Relaxed structures: Rh3Bi2Se2

In Rh3Bi2Se2, one Se atom in 8 was replaced by P or Cl. All runs used one cell of 28 atoms, in which the atoms and the lattice relaxed.

Rh3Bi2Se2 (C2/m), relaxed in PBEsol:
{"group": "C2/m", "cell": {"a": 11.388, "b": 8.32, "c": 8.197, "beta": 132.97}, "sites": [["Bi", "4i", 0.0059, 0, 0.756], ["Bi", "4i", 0.0133, 0.5, 0.7774], ["Rh", "4e", 0.25, 0.25, 0], ["Rh", "4g", 0, 0.2467, 0], ["Rh", "4i", 0.2458, 0.5, 0.2391], ["Se", "8j", 0.2163, 0.2828, 0.6772]]}

Rh3Bi2Se2 (C2/m), relaxed in HSE06:
{"group": "C2/m", "cell": {"a": 11.411, "b": 8.478, "c": 8.112, "beta": 132.36}, "sites": [["Bi", "4i", 0.0001, 0, 0.2478], ["Bi", "4i", 0.0197, 0.5, 0.7989], ["Rh", "4e", 0.25, 0.25, 0], ["Rh", "4g", 0, 0.2213, 0], ["Rh", "4i", 0.2283, 0, 0.743], ["Se", "8j", 0.2183, 0.2781, 0.6785]]}

P substituting for Se in Rh3Bi2Se2 (C2/m), 1 in 8, relaxed in r2SCAN:
28
Lattice="5.6479 -0.0019 -6.1218 -0.0111 -8.3833 -0.0129 -5.8113 -0.017 -6.0989" pbc="T T T"
Se 1.243 -6.549 -10.282
Se 1.249 -1.836 -10.295
Se -1.538 -6.059 -8.033
Se -1.522 -2.346 -8.045
Bi 1.357 -4.196 -7.597
Rh 4.171 -4.124 -7.573
Bi -4.375 -0.029 -7.582
Bi 1.307 -8.39 -7.468
Bi -4.406 -4.215 -7.438
Rh -1.562 -0.013 -7.45
Rh 2.76 -6.277 -6.152
Rh 2.793 -2.058 -6.212
Rh 5.623 -6.357 -6.141
Rh -2.968 -6.311 -6.085
Rh -0.112 -6.263 -6.08
Rh -0.071 -2.156 -6.104
Rh -2.962 -2.116 -6.106
Bi 4.251 -4.193 -4.825
Rh -4.306 -4.191 -4.671
Bi -1.457 -0.074 -4.688
Rh 1.406 -0.022 -4.69
Bi 4.206 -0.013 -4.718
Bi -1.524 -4.187 -4.619
Se 1.368 -6.049 -4.179
Se 1.387 -2.37 -4.161
Se -1.456 -6.503 -1.978
P -1.449 -1.879 -1.877
Rh -0.022 -2.07 -0.096

P substituting for Se in Rh3Bi2Se2 (C2/m), 1 in 8, relaxed in PBEsol:
28
Lattice="5.5817 -0.0029 -5.9613 -0.0122 -8.3077 -0.0151 -5.7789 -0.0195 -5.972" pbc="T T T"
Se 1.197 -6.514 -10.002
Se 1.198 -1.807 -10.017
Se -1.535 -5.979 -7.889
Se -1.52 -2.351 -7.903
Rh -1.565 -8.323 -7.365
Bi 1.317 -4.162 -7.442
Rh 4.128 -4.1 -7.425
Bi -4.371 -0.029 -7.443
Bi 1.3 -8.317 -7.333
Bi -4.369 -4.181 -7.326
Rh -2.952 -6.263 -5.951
Rh 2.722 -6.224 -5.992
Rh 5.565 -6.248 -5.978
Rh -2.95 -2.095 -5.974
Rh -0.088 -2.104 -5.968
Rh 2.755 -2.047 -6.044
Rh -0.126 -6.245 -5.948
Bi 4.169 -4.149 -4.65
Rh -4.321 -4.159 -4.544
Bi -1.525 -4.147 -4.493
Bi -1.485 -0.086 -4.538
Rh 1.36 -0.02 -4.533
Bi 4.162 -0.009 -4.537
Se 1.322 -5.974 -4.044
Se 1.343 -2.368 -4.031
Se -1.432 -6.472 -1.962
P -1.425 -1.847 -1.875
Rh -0.015 -2.076 -0.083

P substituting for Se in Rh3Bi2Se2 (C2/m), 1 in 8, relaxed in HSE06:
28
Lattice="5.5469 0.0041 -5.9218 -0.0115 -8.4464 -0.0049 -5.8268 -0.0117 -6.0098" pbc="T T T"
Se 1.099 -6.555 -10.018
Se 1.146 -1.849 -9.999
Se -1.579 -6.107 -7.886
Se -1.567 -2.365 -7.891
Rh -1.868 -0.011 -7.563
Bi 1.308 -4.215 -7.436
Rh 4.045 -4.163 -7.385
Bi -4.424 -4.238 -7.265
Bi 1.166 -0.005 -7.157
Rh 5.498 -6.52 -5.959
Rh -3.006 -6.362 -5.98
Rh 2.672 -6.342 -5.959
Rh -0.128 -2.375 -5.966
Rh -2.984 -2.107 -5.982
Rh 2.7 -2.062 -6.008
Rh -0.167 -6.053 -5.944
Bi -1.447 -0.037 -4.753
Bi 4.174 -4.22 -4.66
Rh -4.187 -4.207 -4.478
Bi 4.221 -0.035 -4.516
Rh 1.558 -8.446 -4.381
Bi -1.522 -4.194 -4.446
Se 1.282 -6.093 -4.026
Se 1.302 -2.355 -4.008
Se -1.485 -6.545 -1.978
P -1.465 -1.92 -1.871
Bi 1.292 -0.032 -1.462
Rh -0.038 -2.028 -0.103

Cl substituting for Se in Rh3Bi2Se2 (C2/m), 1 in 8, relaxed in r2SCAN:
28
Lattice="5.7087 -0.0242 -6.0947 0.0272 -8.3857 -0.0088 -5.8725 0.0123 -6.0704" pbc="T T T"
Rh -0.183 -1.785 -12.121
Se 1.294 -6.578 -10.221
Se 1.26 -1.848 -10.242
Se -1.558 -6.018 -8.011
Se -1.574 -2.386 -7.999
Rh 4.029 -4.227 -7.747
Bi -4.333 0.002 -7.571
Bi 1.321 -4.198 -7.54
Rh -1.558 -0.008 -7.481
Bi 1.333 -8.374 -7.445
Bi -4.567 -4.206 -7.204
Rh -2.976 -6.252 -6.066
Rh -0.054 -6.293 -6.107
Rh 2.852 -6.279 -6.126
Rh 2.837 -2.16 -6.086
Rh -2.986 -2.113 -6.051
Rh -0.09 -2.094 -6.077
Bi 4.46 -4.217 -4.969
Bi -1.478 -8.372 -4.743
Rh 1.404 -8.371 -4.699
Bi -1.416 -4.215 -4.638
Bi 4.162 -0.02 -4.558
Rh -4.096 -4.184 -4.452
Se 1.436 -6.009 -4.179
Se 1.428 -2.366 -4.196
Se -1.419 -6.55 -1.956
Cl -1.459 -1.797 -1.94
Rh 0.02 -6.647 -0.009

Cl substituting for Se in Rh3Bi2Se2 (C2/m), 1 in 8, relaxed in PBEsol:
28
Lattice="5.6487 -0.0208 -5.9729 0.0275 -8.2915 -0.0037 -5.8155 0.0162 -5.9534" pbc="T T T"
Se 1.274 -6.517 -9.986
Se 1.226 -1.803 -10.021
Se -1.537 -5.921 -7.879
Se -1.554 -2.385 -7.874
Rh 3.992 -4.147 -7.588
Bi -4.288 0.008 -7.475
Bi 1.279 -4.15 -7.394
Rh -1.516 -0.006 -7.373
Bi 1.357 -8.282 -7.328
Bi -4.54 -4.155 -7.117
Rh -0.055 -6.248 -5.975
Rh 2.826 -6.205 -5.996
Rh 2.808 -2.117 -5.972
Rh -0.088 -2.048 -5.956
Rh 5.627 -1.782 -5.962
Rh -2.947 -6.183 -5.945
Rh -2.962 -2.09 -5.941
Bi 4.435 -4.172 -4.802
Bi -1.499 -8.278 -4.604
Rh 1.366 -8.28 -4.55
Bi -1.391 -4.163 -4.545
Bi 4.12 -0.016 -4.434
Rh -4.081 -4.136 -4.339
Se 1.42 -5.911 -4.058
Se 1.415 -2.371 -4.079
Se -1.395 -6.47 -1.948
Cl -1.448 -1.771 -1.918
Rh 0.021 -6.561 -0.007

Cl substituting for Se in Rh3Bi2Se2 (C2/m), 1 in 8, relaxed in HSE06:
28
Lattice="5.5542 -0.0205 -5.9384 0.0278 -8.4535 -0.0019 -5.8949 0.0178 -6.0845" pbc="T T T"
Rh -0.32 -6.62 -12.013
Bi -1.742 0 -10.514
Se 1.133 -6.605 -10.076
Se 1.072 -1.89 -10.111
Se -1.585 -6.094 -7.973
Se -1.612 -2.37 -7.962
Rh -1.831 -0.001 -7.566
Bi 1.228 -4.224 -7.464
Rh 3.909 -4.23 -7.542
Bi -4.487 0.013 -7.549
Bi 1.178 -8.42 -7.206
Bi -4.551 -4.245 -7.245
Rh -3.004 -6.324 -6.061
Rh -3.029 -2.104 -6.054
Rh 2.709 -6.334 -5.984
Rh -0.136 -6.133 -6.042
Rh -0.184 -2.328 -6.014
Rh 2.688 -2.149 -5.936
Rh 5.531 -1.888 -5.909
Bi -1.516 -8.443 -4.826
Bi 4.292 -4.26 -4.771
Bi -1.509 -4.249 -4.559
Rh 1.529 -8.44 -4.488
Rh -4.16 -4.223 -4.498
Se 1.289 -6.087 -4.071
Se 1.268 -2.346 -4.083
Se -1.409 -6.554 -1.94
Cl -1.471 -1.841 -1.913
